Monoclinic Sr2ThLi2Se5 from first principles

This crystal was built from Sr2ThCu2S5 (C2/m; itself a constructed crystal) by replacing Cu by Li, then replacing S by Se.

The geometry is from r2SCAN (our DFT code, 500 eV cutoff) under symmetry constraints. Values from the hybrid HSE06 (VASP) and PBEsol (our DFT code) follow a separate relaxation.

Computing times, on virtual CPUs of a shared AMD EPYC server
Method | k-points | One run
r2SCAN (our DFT code) | 6×6×3 | 77 s on 1 CPU
PBEsol (our DFT code) | 6×6×3 | 57 s on 1 CPU
r2SCAN+SOC (our DFT code) | 6×6×3 | 1.8 min on 4 CPUs
DD-RSH-CAM (VASP) | 4×4×2 | not given
HSE06 (VASP) | 4×4×2 | not given
One run is the wall time to compute the 10-atom cell from scratch, at fixed geometry with those k-points, plus any analysis of its bands, orbitals and charges, which differs between methods. One run of DD-RSH-CAM (VASP) leaves out the run for its permittivity. Semilocal runs correct the energies, forces and stresses of HSE06 (VASP) for a coarse k-mesh, and a single run's time leaves them out.

Spin-orbit coupling is left out of the properties listed below, though the crystal holds Th. The HSE06 k-mesh is coarse, which can put its gap about 0.05 eV off.

Property | r2SCAN | HSE06 | PBEsol
Band gap (eV) | 1.70 | 2.04 | 1.11
Formation energy (eV/atom) | −1.986 | −1.914 | −1.721
Volume per atom (Å³) | 26.39 | 26.25 | 25.39
Mean static permittivity | 14.7 | n/a | 15.9
Bulk modulus (GPa) | n/a | n/a | 44
Harmonic-mean electron mass (m_e) | 0.574 | 0.499 | 0.500

In r2SCAN the gap is indirect; the valence edge is mainly Se p; the conduction edge is mainly Th d.

At 0 K, r2SCAN finds no imaginary vibration at the zone centre.

The crystal is monoclinic (C2/m). Its primitive cell in POSCAR format:
Sr2ThLi2Se5
1.0
7.0021 -2.113 -0.4572
7.0021 2.113 -0.4572
-4.8136 0 9.2338
Se Li Sr Th
5 2 2 1
Direct
0.5 0.5 0.5
0.1823 0.1823 0.3066
0.8177 0.8177 0.6934
0.3882 0.3882 0.0674
0.6118 0.6118 0.9326
0.3665 0.3665 0.5943
0.6335 0.6335 0.4057
0.1609 0.1609 0.7298
0.8391 0.8391 0.2702
0 0 0

Sr has 7 Se at 3.11 to 3.30 Å; Li has 4 Se at 2.53 to 2.76 Å; Th has 6 Se at 2.87 to 2.93 Å.